Relaxed structures: P3121 BiPO4(0001) on R3m InSe(0001)

2 cells of BiPO4(0001) on 6 of InSe(0001), with [1-210] along [10-10]; the film is strained by +0.2% and +0.2% in the plane and +0.1% along its normal. The learned potential PET-MAD placed the film on the substrate, for up to three pairs of terminations. DFT then relaxed up to 6 Å on each side of the interface, with the rest of the substrate held and the rest of the film rigid, and the same atoms of each slab alone.

The interface (18 Bi, 36 In, 72 O, 18 P and 36 Se atoms), relaxed in r2SCAN+rVV10:
180
Lattice="0 6.9663 0 -12.066 0 0 0 0 57.6" pbc="T T F"
Se -12.061 0.006 7.06
Se -8.039 0.006 7.06
Se -4.017 0.006 7.06
Se -10.05 3.489 7.06
Se -6.028 3.489 7.06
Se -2.006 3.489 7.06
In -12.061 2.328 8.334
In -8.039 2.328 8.334
In -4.017 2.328 8.334
In -10.05 5.812 8.334
In -6.028 5.812 8.334
In -2.006 5.812 8.334
In -8.044 2.322 11.129
In -4.022 2.322 11.129
In 0 2.322 11.129
In -10.055 5.805 11.129
In -6.033 5.805 11.129
In -2.011 5.805 11.129
Se -8.044 0 12.4
Se -4.022 0 12.4
Se 0 0 12.4
Se -10.055 3.483 12.4
Se -6.033 3.483 12.4
Se -2.011 3.483 12.4
Se -8.044 2.322 15.504
Se -4.022 2.322 15.504
Se 0 2.322 15.504
Se -10.055 5.805 15.504
Se -6.033 5.805 15.504
Se -2.011 5.805 15.504
In -10.055 1.161 16.773
In -6.033 1.161 16.773
In -2.011 1.161 16.773
In -8.044 4.644 16.773
In -4.022 4.644 16.773
In 0 4.644 16.773
In -10.055 1.161 19.561
In -6.033 1.161 19.561
In -2.011 1.161 19.561
In -8.044 4.644 19.561
In -4.022 4.644 19.561
In 0 4.644 19.561
Se -8.044 2.322 20.832
Se -4.022 2.322 20.832
Se 0 2.322 20.832
Se -10.055 5.805 20.832
Se -6.033 5.805 20.832
Se -2.011 5.805 20.832
Se -10.055 1.161 23.936
Se -6.033 1.161 23.936
Se -2.011 1.161 23.936
Se -8.044 4.644 23.936
Se -4.022 4.644 23.936
Se 0 4.644 23.936
In -4.014 0.001 25.155
In -10.061 3.482 25.223
In -6.027 3.488 25.156
In -2.011 3.484 25.243
In -12.062 6.963 25.227
In -8.059 6.962 25.216
In -6.038 3.626 27.898
In -3.933 6.959 27.905
In -10.084 3.45 28.022
In -12.055 6.926 28.039
In -8.162 6.907 28.012
In -1.97 3.491 28.071
Se -6.041 1.203 29.008
Se -2.016 1.136 29.291
Se -10.075 1.157 29.333
Se -12.05 4.633 29.346
Se -8.033 4.587 29.252
Se -4.044 4.691 29.258
O -9.729 5.514 31.533
O -7.522 6.735 31.605
Bi -5.381 0.143 31.74
O -4.343 2.105 31.757
O -2.269 3.572 31.812
P -8.701 6.082 32.429
P -3.15 2.6 32.61
O -2.443 1.432 33.316
O -9.231 0.271 33.376
O -8.125 5.058 33.478
Bi -2.247 5.242 33.499
Bi -8.445 2.25 33.623
O -6.179 1 33.669
O -10.498 2.752 33.713
O -0.246 4.457 33.733
O -4.561 6.177 33.722
O -3.626 3.533 33.801
P -11.446 3.559 34.608
P -5.411 0.082 34.671
O -0.23 2.622 35.486
O -4.567 0.901 35.648
O -10.619 4.39 35.627
Bi -8.556 5.754 35.62
O -6.342 6.227 35.553
O -8.413 1.424 35.664
Bi -2.438 2.168 35.653
O -2.385 4.769 35.729
O -1.68 0.124 35.86
O -7.724 3.72 35.916
P -1.981 5.875 36.737
P -8.001 2.464 36.758
O -6.777 2.006 37.562
O -0.744 5.489 37.562
Bi -5.363 0.31 37.813
O -9.136 2.626 37.783
Bi -11.396 3.793 37.813
O -3.103 6.109 37.783
O -1.575 2.61 37.863
O -7.608 6.093 37.863
O -3.938 2.011 38.069
O -9.971 5.495 38.069
P -2.699 2.394 38.896
P -8.732 5.877 38.896
O -9.021 0.167 39.734
O -2.988 3.65 39.734
O -2.302 1.316 39.923
O -8.335 4.799 39.923
O -6.119 0.88 40.011
Bi -8.265 2.258 39.98
O -0.086 4.364 40.011
Bi -2.232 5.741 39.98
O -10.435 2.642 40.219
O -4.402 6.125 40.219
P -5.361 0.03 41.046
P -11.394 3.513 41.046
O -0.278 2.651 41.892
O -6.311 6.135 41.892
O -4.614 0.905 42.069
Bi -2.459 2.255 42.119
O -10.647 4.389 42.069
Bi -8.492 5.738 42.119
O -8.419 1.318 42.175
O -2.386 4.801 42.175
O -1.708 0.168 42.353
O -7.742 3.651 42.353
P -8.019 2.397 43.198
P -1.986 5.881 43.198
O -6.777 2.006 44.014
O -0.744 5.489 44.014
O -9.136 2.626 44.234
O -3.103 6.109 44.234
Bi -5.363 0.31 44.265
O -1.575 2.61 44.315
Bi -11.396 3.793 44.265
O -7.608 6.093 44.315
O -3.938 2.011 44.521
O -9.971 5.495 44.521
P -8.753 5.96 45.332
P -2.705 2.384 45.351
O -9.04 0.26 46.142
O -3.002 3.598 46.234
O -2.311 1.278 46.365
O -8.351 4.937 46.447
Bi -2.263 5.669 46.442
O -6.155 0.907 46.472
Bi -8.205 2.274 46.478
O -0.127 4.397 46.484
O -10.426 2.757 46.555
O -4.462 6.123 46.564
P -11.324 3.599 47.441
P -5.316 0.066 47.47
O -1.067 0.08 48.254
O -4.459 0.947 48.371
O -6.236 6.189 48.353
O -0.093 2.739 48.455
O -10.553 4.511 48.452
Bi -8.299 5.746 48.502
O -8.71 1.523 48.554
Bi -2.49 1.773 48.6
O -7.653 3.71 48.812
O -2.266 4.984 48.802
P -1.523 6.143 49.476
P -8.145 2.478 49.68
O -2.355 0.197 50.277
Bi -11.405 3.639 50.331
O -0.33 5.628 50.315
O -7.132 1.846 50.529
O -9.381 3.014 50.527

The strained slab of P3121 BiPO4(0001) alone (18 Bi, 72 O and 18 P atoms), relaxed in r2SCAN+rVV10:
108
Lattice="0 6.9663 0 -12.066 0 0 0 0 32" pbc="T T F"
O -9.652 5.361 6.505
O -7.378 6.471 6.597
Bi -5.358 0.184 6.69
O -4.311 2.146 6.711
O -2.29 3.678 6.792
P -8.642 5.944 7.391
P -3.148 2.671 7.578
O -9.121 0.202 8.286
O -2.407 1.516 8.275
Bi -8.486 2.247 8.526
O -8.145 4.943 8.516
Bi -2.197 5.26 8.457
O -4.614 6.24 8.546
O -6.172 1.088 8.576
O -10.548 2.662 8.679
O -0.223 4.452 8.7
O -3.639 3.583 8.778
P -5.437 0.134 9.571
P -11.441 3.534 9.569
O -6.361 6.261 10.428
O -0.244 2.646 10.476
O -4.545 0.882 10.552
O -8.39 1.5 10.584
Bi -2.442 2.188 10.608
O -10.572 4.349 10.565
Bi -8.572 5.755 10.576
O -2.37 4.777 10.686
O -1.673 0.138 10.822
O -7.666 3.796 10.964
P -7.981 2.503 11.715
P -1.968 5.883 11.694
O -6.767 2.004 12.516
O -0.734 5.487 12.516
O -9.126 2.623 12.737
O -3.093 6.106 12.737
Bi -5.353 0.307 12.767
O -1.565 2.607 12.817
Bi -11.386 3.79 12.767
O -7.598 6.09 12.817
O -3.929 2.009 13.023
O -9.962 5.492 13.023
P -2.69 2.391 13.85
P -8.723 5.875 13.85
O -9.011 0.164 14.688
O -2.978 3.647 14.688
O -2.292 1.313 14.877
Bi -8.255 2.255 14.934
O -8.325 4.796 14.877
Bi -2.222 5.738 14.934
O -6.11 0.878 14.965
O -0.077 4.361 14.965
O -10.425 2.639 15.173
O -4.392 6.122 15.173
P -5.351 0.027 16
P -11.384 3.51 16
O -0.268 2.649 16.846
O -6.301 6.132 16.846
O -4.604 0.903 17.023
O -10.637 4.386 17.023
O -8.41 1.315 17.128
Bi -2.449 2.252 17.073
O -2.377 4.799 17.128
Bi -8.482 5.735 17.073
O -1.699 0.165 17.307
O -7.732 3.648 17.307
P -8.01 2.395 18.152
P -1.977 5.878 18.152
O -6.767 2.004 18.968
O -0.734 5.487 18.968
Bi -5.353 0.307 19.219
O -9.126 2.623 19.188
Bi -11.386 3.79 19.219
O -3.093 6.106 19.188
O -1.565 2.607 19.269
O -7.598 6.09 19.269
O -3.929 2.009 19.475
O -9.962 5.492 19.475
P -2.695 2.381 20.305
P -8.743 5.957 20.286
O -9.03 0.257 21.096
O -2.992 3.596 21.188
O -2.302 1.275 21.319
O -6.145 0.904 21.426
Bi -8.195 2.271 21.431
O -0.117 4.394 21.438
O -8.341 4.934 21.4
Bi -2.253 5.667 21.396
O -10.416 2.754 21.509
O -4.453 6.12 21.517
P -5.306 0.063 22.424
P -11.314 3.596 22.395
O -1.057 0.077 23.208
O -4.449 0.944 23.325
O -6.226 6.186 23.307
O -0.083 2.736 23.408
O -10.543 4.508 23.406
O -8.7 1.52 23.508
Bi -8.289 5.744 23.456
Bi -2.481 1.77 23.554
O -7.643 3.707 23.766
O -2.256 4.981 23.756
P -1.513 6.14 24.43
P -8.135 2.475 24.634
O -2.345 0.194 25.231
Bi -11.396 3.637 25.285
O -0.32 5.625 25.269
O -7.122 1.843 25.483
O -9.371 3.011 25.48
